Relaxed point defects in K2PbO3 (Cmc21)

Each is one defect in a periodic cell, named by the atoms that it adds and removes. Nearby atoms may have rearranged, and its site needn't be the most stable one. Unless it was free, the lattice is the bulk crystal's, which may come from another functional.

One interstitial Pb atom (K24O36Pb13, charge +4), loosely relaxed in r2SCAN:
73
Lattice="-10.6303 0 0 -5.3151 10.4572 0 0 0 -12.0106" pbc="T T T"
K -7.41 9.543 -11.695
Pb -2.401 2.066 -11.484
O -6.674 7.283 -10.687
O -6.636 0.36 -10.641
O -9.364 3.624 -10.611
O -12.246 3.83 -10.552
O -3.823 7.255 -10.648
O -3.793 0.646 -10.514
O -0.812 1.141 -10.272
O -10.379 8.076 -10.077
O -5.367 4.424 -9.972
Pb -5.304 6.324 -9.251
Pb -10.797 2.829 -9.133
K -8.833 6.051 -9.06
K -12.302 6.221 -9.07
Pb -10.609 9.856 -9.146
K -7.083 2.588 -8.98
K -14.23 9.479 -9.041
K -7.13 9.394 -8.753
K -3.824 2.777 -8.635
O -9.334 3.107 -7.669
O -6.72 6.835 -7.666
O -3.884 6.8 -7.686
O -12.065 10.256 -7.659
O -9.248 10.35 -7.559
O -12.125 3.302 -7.529
O -10.558 6.083 -6.897
O -5.29 9.662 -6.923
O -5.502 2.675 -6.658
Pb -5.286 7.736 -6.254
Pb -10.634 4.197 -6.174
Pb -5.381 0.729 -6.137
K -8.866 0.96 -6.051
K -1.757 0.974 -5.964
K -7.055 4.641 -6.033
K -12.339 7.969 -6.025
K -8.904 7.998 -5.983
K -3.597 4.562 -5.911
O -6.776 0.03 -4.667
O -9.166 3.618 -4.727
O -3.886 7.181 -4.713
O -6.712 7.266 -4.657
O -3.947 0.344 -4.505
O -11.974 3.738 -4.451
O -10.593 0.825 -3.895
O -5.31 4.371 -3.729
O -10.531 7.837 -3.735
K -7.066 2.503 -3.385
Pb -5.306 6.342 -3.26
Pb -10.511 2.71 -3.241
K -8.773 5.93 -3.236
K -12.396 6.116 -3.196
Pb -10.635 9.778 -3.194
K -3.447 2.614 -3.088
K -14.166 9.461 -3.08
K -7.048 9.526 -3.008
O -3.826 6.919 -1.774
O -6.675 0.343 -1.745
O -9.192 3.494 -1.74
O -6.683 6.707 -1.602
O -9.343 9.878 -1.396
O -11.856 2.646 -1.196
O -5.176 9.578 -0.884
O -11.241 5.948 -0.814
O -4.229 2.534 -0.505
K -9.112 7.317 -0.331
Pb -5.192 7.643 -0.269
Pb -5.262 0.685 -0.199
Pb -10.594 4.162 -0.221
K -6.842 4.329 -0.166
K -9.023 1.06 -0.13
K -3.393 5.023 -0.07
K -12.403 8.205 -0.106
